Relaxed structures: R-3m MgAl2Se4(0001) on Pm-3m SrTiO3(100)

6 cells of MgAl2Se4(0001) on 5 of SrTiO3(100), with [1-210] along [010]; the film is strained by +0.7% and −3.1% in the plane and +1.0% along its normal. The learned potential PET-MAD placed the film on the substrate, for up to three pairs of terminations. DFT then relaxed up to 6 Å on each side of the interface, with the rest of the substrate held and the rest of the film rigid, and the same atoms of each slab alone.

The interface (24 Al, 12 Mg, 75 O, 48 Se, 25 Sr and 25 Ti atoms), relaxed in r2SCAN+rVV10:
209
Lattice="3.902 0 0 0 19.5099 0 0 0 57.6" pbc="T T F"
O 1.989 0.034 7.181
O 0.046 1.979 7.187
O 1.989 3.936 7.181
O 0.046 5.881 7.187
O 1.989 7.838 7.181
O 0.046 9.783 7.187
O 1.989 11.74 7.181
O 0.046 13.685 7.187
O 1.989 15.642 7.181
O 0.046 17.587 7.187
Ti 1.89 1.905 7.275
Ti 1.89 5.807 7.275
Ti 1.89 9.709 7.275
Ti 1.89 13.611 7.275
Ti 1.89 17.513 7.275
Sr 3.867 3.886 9.015
Sr 3.867 7.788 9.015
Sr 3.867 11.69 9.015
Sr 3.867 15.592 9.015
Sr 3.867 19.494 9.015
O 1.97 1.957 9.115
O 1.97 5.859 9.115
O 1.97 9.761 9.115
O 1.97 13.663 9.115
O 1.97 17.565 9.115
O 1.979 0 11.066
Ti 1.908 1.948 11.083
O 0.022 1.952 11.066
O 1.979 3.902 11.066
Ti 1.908 5.85 11.083
O 0.022 5.854 11.066
O 1.979 7.804 11.066
O 0.022 9.755 11.066
Ti 1.908 9.752 11.083
O 1.979 11.706 11.066
O 0.022 13.657 11.066
Ti 1.908 13.654 11.083
O 1.979 15.608 11.066
O 0.022 17.559 11.066
Ti 1.908 17.556 11.083
Sr 0 0 13.005
O 1.951 1.951 13.005
Sr 0 3.902 13.005
O 1.951 5.853 13.005
Sr 0 7.804 13.005
O 1.951 9.755 13.005
Sr 0 11.706 13.005
O 1.951 13.657 13.005
Sr 0 15.608 13.005
O 1.951 17.559 13.005
O 1.951 0 14.956
O 0 1.951 14.956
Ti 1.951 1.951 14.956
O 1.951 3.902 14.956
O 0 5.853 14.956
Ti 1.951 5.853 14.956
O 1.951 7.804 14.956
O 0 9.755 14.956
Ti 1.951 9.755 14.956
O 1.951 11.706 14.956
O 0 13.657 14.956
Ti 1.951 13.657 14.956
O 1.951 15.608 14.956
O 0 17.559 14.956
Ti 1.951 17.559 14.956
Sr 0 0 16.907
O 1.951 1.951 16.907
Sr 0 3.902 16.907
O 1.951 5.853 16.907
Sr 0 7.804 16.907
O 1.951 9.755 16.907
Sr 0 11.706 16.907
O 1.951 13.657 16.907
Sr 0 15.608 16.907
O 1.951 17.559 16.907
O 1.951 0 18.858
O 0 1.951 18.858
Ti 1.951 1.951 18.858
O 1.951 3.902 18.858
O 0 5.853 18.858
Ti 1.951 5.853 18.858
O 1.951 7.804 18.858
O 0 9.755 18.858
Ti 1.951 9.755 18.858
O 1.951 11.706 18.858
O 0 13.657 18.858
Ti 1.951 13.657 18.858
O 1.951 15.608 18.858
O 0 17.559 18.858
Ti 1.951 17.559 18.858
Sr 3.9 0.002 20.76
O 1.945 1.948 20.799
Sr 3.899 3.904 20.757
O 1.952 5.855 20.798
Sr 3.9 7.804 20.757
O 1.955 9.754 20.799
Sr 3.9 11.705 20.759
O 1.942 13.659 20.799
Sr 3.9 15.607 20.76
O 1.96 17.559 20.802
O 1.948 3.904 22.746
O 1.951 0.002 22.767
O 3.894 1.949 22.759
Ti 1.945 1.956 22.802
O 0.001 5.855 22.759
Ti 1.946 5.854 22.802
O 1.952 7.803 22.754
O 0.004 9.755 22.76
Ti 1.947 9.753 22.802
O 1.948 11.704 22.755
Ti 1.946 13.655 22.803
O 3.891 13.66 22.76
O 1.95 15.609 22.769
O 0.01 17.56 22.764
Ti 1.948 17.562 22.805
Sr 3.894 0.004 24.506
Sr 3.901 3.906 24.498
Sr 3.89 7.804 24.501
Sr 0 11.701 24.5
Sr 3.896 15.61 24.506
O 1.925 1.973 24.708
O 1.956 5.851 24.71
O 1.967 9.745 24.71
O 1.915 13.641 24.708
O 1.99 17.565 24.714
Se 2.78 1.069 27.802
Se 0.811 4.336 27.808
Se 2.768 7.62 27.8
Se 0.808 10.893 27.814
Se 2.782 14.14 27.817
Se 0.801 17.351 27.807
Al 0.819 2.133 28.879
Al 2.769 5.417 28.868
Al 0.809 8.693 28.878
Al 2.769 11.957 28.895
Al 0.819 15.18 28.913
Al 2.763 18.396 28.895
Se 0.817 2.06 31.163
Se 2.758 5.315 31.152
Se 0.815 8.566 31.158
Se 2.757 11.814 31.172
Se 0.818 15.064 31.189
Se 2.756 18.314 31.177
Mg 2.762 1.009 32.622
Mg 0.811 4.261 32.622
Mg 2.762 7.512 32.622
Mg 0.811 10.764 32.622
Mg 2.762 14.015 32.622
Mg 0.811 17.267 32.622
Se 2.761 3.208 34.071
Se 0.81 6.459 34.071
Se 2.761 9.711 34.071
Se 0.81 12.963 34.071
Se 2.761 16.214 34.071
Se 0.81 19.466 34.071
Al 2.763 3.164 36.355
Al 0.812 6.416 36.355
Al 2.763 9.668 36.355
Al 0.812 12.919 36.355
Al 2.763 16.171 36.355
Al 0.812 19.423 36.355
Se 2.761 0.973 37.428
Se 0.81 4.224 37.428
Se 2.761 7.476 37.428
Se 0.81 10.728 37.428
Se 2.761 13.979 37.428
Se 0.81 17.231 37.428
Se 2.763 3.216 40.801
Se 0.812 6.468 40.801
Se 2.763 9.719 40.801
Se 0.812 12.971 40.801
Se 2.763 16.223 40.801
Se 0.812 19.474 40.801
Al 2.762 1.024 41.873
Al 0.811 4.276 41.873
Al 2.762 7.527 41.873
Al 0.811 10.779 41.873
Al 2.762 14.031 41.873
Al 0.811 17.282 41.873
Se 2.761 0.976 44.157
Se 0.81 4.228 44.157
Se 2.761 7.48 44.157
Se 0.81 10.731 44.157
Se 2.761 13.983 44.157
Se 0.81 17.235 44.157
Mg 2.762 3.177 45.607
Mg 0.811 6.428 45.607
Mg 2.762 9.68 45.607
Mg 0.811 12.931 45.607
Mg 2.762 16.183 45.607
Mg 0.811 19.435 45.607
Se 0.81 2.121 47.055
Se 2.761 5.372 47.055
Se 0.81 8.624 47.055
Se 2.761 11.876 47.055
Se 0.81 15.127 47.055
Se 2.761 18.379 47.055
Al 0.809 1.991 49.335
Al 2.76 5.243 49.335
Al 0.809 8.495 49.335
Al 2.76 11.746 49.335
Al 0.809 14.998 49.335
Al 2.76 18.25 49.335
Se 2.76 3.053 50.413
Se 0.809 6.305 50.413
Se 2.76 9.557 50.413
Se 0.809 12.808 50.413
Se 2.76 16.06 50.413
Se 0.809 19.312 50.413

The strained slab of R-3m MgAl2Se4(0001) alone (24 Al, 12 Mg and 48 Se atoms), relaxed in r2SCAN+rVV10:
84
Lattice="3.902 0 0 0 19.5099 0 0 0 35.84" pbc="T T F"
Se 2.75 1.105 6.622
Se 0.799 4.357 6.621
Se 2.75 7.607 6.621
Se 0.8 10.858 6.622
Se 2.75 14.11 6.621
Se 0.799 17.361 6.623
Al 0.798 2.167 7.702
Al 2.749 5.417 7.702
Al 0.798 8.668 7.702
Al 2.75 11.921 7.703
Al 0.798 15.171 7.702
Al 2.749 18.424 7.702
Se 0.797 2.053 9.981
Se 2.748 5.305 9.981
Se 0.797 8.556 9.981
Se 2.748 11.808 9.981
Se 0.797 15.059 9.981
Se 2.748 18.311 9.981
Mg 2.747 1.002 11.428
Mg 0.796 4.253 11.428
Mg 2.747 7.505 11.428
Mg 0.796 10.756 11.428
Mg 2.747 14.008 11.428
Mg 0.796 17.26 11.428
Se 2.746 3.2 12.877
Se 0.795 6.452 12.877
Se 2.746 9.704 12.877
Se 0.795 12.955 12.877
Se 2.746 16.207 12.877
Se 0.795 19.459 12.877
Al 2.748 3.157 15.161
Al 0.797 6.409 15.161
Al 2.748 9.661 15.161
Al 0.797 12.912 15.161
Al 2.748 16.164 15.161
Al 0.797 19.416 15.161
Se 2.747 0.965 16.235
Se 0.796 4.217 16.235
Se 2.747 7.469 16.235
Se 0.796 10.72 16.235
Se 2.747 13.972 16.235
Se 0.796 17.224 16.235
Se 2.748 3.209 19.607
Se 0.798 6.46 19.607
Se 2.748 9.712 19.607
Se 0.798 12.964 19.607
Se 2.748 16.215 19.607
Se 0.798 19.467 19.607
Al 2.747 1.017 20.68
Al 0.796 4.268 20.68
Al 2.747 7.52 20.68
Al 0.796 10.772 20.68
Al 2.747 14.023 20.68
Al 0.796 17.275 20.68
Se 2.747 0.969 22.963
Se 0.796 4.221 22.963
Se 2.747 7.472 22.963
Se 0.796 10.724 22.963
Se 2.747 13.976 22.963
Se 0.796 17.227 22.963
Mg 2.747 3.169 24.413
Mg 0.796 6.421 24.413
Mg 2.747 9.673 24.413
Mg 0.796 12.924 24.413
Mg 2.747 16.176 24.413
Mg 0.796 19.427 24.413
Se 0.796 2.113 25.861
Se 2.747 5.365 25.861
Se 0.796 8.617 25.861
Se 2.747 11.868 25.861
Se 0.796 15.12 25.861
Se 2.747 18.372 25.861
Al 0.795 1.984 28.141
Al 2.746 5.236 28.141
Al 0.795 8.487 28.141
Al 2.746 11.739 28.141
Al 0.795 14.991 28.141
Al 2.746 18.242 28.141
Se 2.745 3.046 29.219
Se 0.794 6.298 29.219
Se 2.745 9.549 29.219
Se 0.794 12.801 29.219
Se 2.745 16.053 29.219
Se 0.794 19.304 29.219

The interface (24 Al, 12 Mg, 75 O, 48 Se, 25 Sr and 25 Ti atoms), relaxed in r2SCAN+rVV10:
209
Lattice="3.902 0 0 0 19.5099 0 0 0 57.6" pbc="T T F"
O 1.948 1.948 7.205
O 1.948 5.85 7.205
O 1.948 9.752 7.205
O 1.948 13.654 7.205
O 1.948 17.556 7.205
Sr 0.004 0.002 7.414
Sr 0.004 3.904 7.414
Sr 0.004 7.806 7.414
Sr 0.004 11.708 7.414
Sr 0.004 15.61 7.414
Ti 1.952 1.952 9.106
Ti 1.952 5.854 9.106
Ti 1.952 9.756 9.106
Ti 1.952 13.658 9.106
Ti 1.952 17.56 9.106
O 3.901 1.949 9.152
O 1.95 3.9 9.151
O 3.901 5.851 9.152
O 1.95 7.802 9.151
O 3.901 9.753 9.152
O 1.95 11.704 9.151
O 3.901 13.655 9.152
O 1.95 15.606 9.151
O 3.901 17.557 9.152
O 1.95 19.508 9.151
O 1.95 1.949 11.117
O 1.95 5.851 11.117
O 1.95 9.753 11.117
O 1.95 13.655 11.117
O 1.95 17.557 11.117
Sr 0.002 0.001 11.159
Sr 0.002 3.903 11.159
Sr 0.002 7.805 11.159
Sr 0.002 11.707 11.159
Sr 0.002 15.609 11.159
O 1.951 0 13.052
O 0 1.951 13.052
Ti 1.951 1.951 13.052
O 1.951 3.902 13.052
O 0 5.853 13.052
Ti 1.951 5.853 13.052
O 1.951 7.804 13.052
O 0 9.755 13.052
Ti 1.951 9.755 13.052
O 1.951 11.706 13.052
O 0 13.657 13.052
Ti 1.951 13.657 13.052
O 1.951 15.608 13.052
O 0 17.559 13.052
Ti 1.951 17.559 13.052
Sr 0 0 15.003
O 1.951 1.951 15.003
Sr 0 3.902 15.003
O 1.951 5.853 15.003
Sr 0 7.804 15.003
O 1.951 9.755 15.003
Sr 0 11.706 15.003
O 1.951 13.657 15.003
Sr 0 15.608 15.003
O 1.951 17.559 15.003
O 1.951 0 16.954
O 0 1.951 16.954
Ti 1.951 1.951 16.954
O 1.951 3.902 16.954
O 0 5.853 16.954
Ti 1.951 5.853 16.954
O 1.951 7.804 16.954
O 0 9.755 16.954
Ti 1.951 9.755 16.954
O 1.951 11.706 16.954
O 0 13.657 16.954
Ti 1.951 13.657 16.954
O 1.951 15.608 16.954
O 0 17.559 16.954
Ti 1.951 17.559 16.954
Sr 0 0 18.905
O 1.951 1.951 18.905
Sr 0 3.902 18.905
O 1.951 5.853 18.905
Sr 0 7.804 18.905
O 1.951 9.755 18.905
Sr 0 11.706 18.905
O 1.951 13.657 18.905
Sr 0 15.608 18.905
O 1.951 17.559 18.905
O 0.012 1.947 20.824
Ti 1.926 1.965 20.825
O 1.967 3.904 20.847
Ti 1.922 5.864 20.844
O 1.968 7.797 20.827
O 0.012 9.754 20.839
Ti 1.926 9.757 20.829
O 0.014 13.653 20.838
Ti 1.92 13.677 20.829
O 1.968 15.608 20.828
Ti 1.925 17.57 20.841
O 1.966 19.499 20.845
O 0.014 5.852 20.858
O 1.966 11.702 20.874
O 0.013 17.553 20.859
O 1.97 1.933 22.765
O 1.969 5.859 22.827
O 1.965 9.675 22.792
O 1.968 13.71 22.791
O 1.969 17.535 22.827
Sr 3.874 0.008 22.88
Sr 3.875 3.931 22.904
Sr 3.878 7.802 22.921
Sr 3.883 11.73 22.874
Sr 3.878 15.649 22.919
O 0.037 1.919 24.609
Ti 1.883 1.994 24.599
Ti 1.899 9.811 24.62
O 1.983 11.669 24.607
Ti 1.899 13.714 24.625
O 1.986 3.845 24.712
Ti 1.89 5.901 24.695
O 0.04 9.744 24.709
O 0.042 13.609 24.706
Ti 1.887 17.626 24.693
O 1.988 19.49 24.723
O 0.049 5.815 24.761
O 1.991 7.762 24.779
O 1.992 15.569 24.772
O 0.051 17.54 24.759
Se 0.13 1.901 27.817
Se 2.069 5.189 27.809
Se 0.119 8.419 27.807
Se 2.073 11.646 27.844
Se 0.12 14.886 27.815
Se 2.068 18.108 27.793
Al 2.077 2.978 28.883
Al 0.119 6.254 28.887
Al 2.071 9.451 28.909
Al 0.122 12.707 28.905
Al 2.069 15.92 28.898
Al 0.122 19.201 28.854
Se 0.12 19.111 31.14
Se 2.075 2.862 31.162
Se 0.121 6.102 31.166
Se 2.072 9.354 31.186
Se 0.122 12.609 31.185
Se 2.073 15.864 31.179
Mg 0.122 1.804 32.622
Mg 2.073 5.055 32.622
Mg 0.122 8.307 32.622
Mg 2.073 11.559 32.622
Mg 0.122 14.81 32.622
Mg 2.073 18.062 32.622
Se 2.072 0.751 34.071
Se 0.121 4.003 34.071
Se 2.072 7.254 34.071
Se 0.121 10.506 34.071
Se 2.072 13.758 34.071
Se 0.121 17.009 34.071
Al 2.074 0.708 36.356
Al 0.123 3.959 36.356
Al 2.074 7.211 36.356
Al 0.123 10.463 36.356
Al 2.074 13.714 36.356
Al 0.123 16.966 36.356
Se 0.121 1.767 37.429
Se 2.072 5.019 37.429
Se 0.121 8.271 37.429
Se 2.072 11.522 37.429
Se 0.121 14.774 37.429
Se 2.072 18.026 37.429
Se 2.074 0.759 40.802
Se 0.123 4.011 40.802
Se 2.074 7.263 40.802
Se 0.123 10.514 40.802
Se 2.074 13.766 40.802
Se 0.123 17.017 40.802
Al 0.122 1.819 41.874
Al 2.073 5.07 41.874
Al 0.122 8.322 41.874
Al 2.073 11.574 41.874
Al 0.122 14.825 41.874
Al 2.073 18.077 41.874
Se 0.121 1.771 44.157
Se 2.072 5.023 44.157
Se 0.121 8.274 44.157
Se 2.072 11.526 44.157
Se 0.121 14.778 44.157
Se 2.072 18.029 44.157
Mg 2.073 0.72 45.607
Mg 0.122 3.971 45.607
Mg 2.073 7.223 45.607
Mg 0.122 10.475 45.607
Mg 2.073 13.726 45.607
Mg 0.122 16.978 45.607
Se 2.072 2.915 47.055
Se 0.121 6.167 47.055
Se 2.072 9.419 47.055
Se 0.121 12.67 47.055
Se 2.072 15.922 47.055
Se 0.121 19.174 47.055
Al 2.071 2.786 49.336
Al 0.12 6.038 49.336
Al 2.071 9.29 49.336
Al 0.12 12.541 49.336
Al 2.071 15.793 49.336
Al 0.12 19.044 49.336
Se 2.071 0.597 50.413
Se 0.12 3.848 50.413
Se 2.071 7.1 50.413
Se 0.12 10.351 50.413
Se 2.071 13.603 50.413
Se 0.12 16.855 50.413
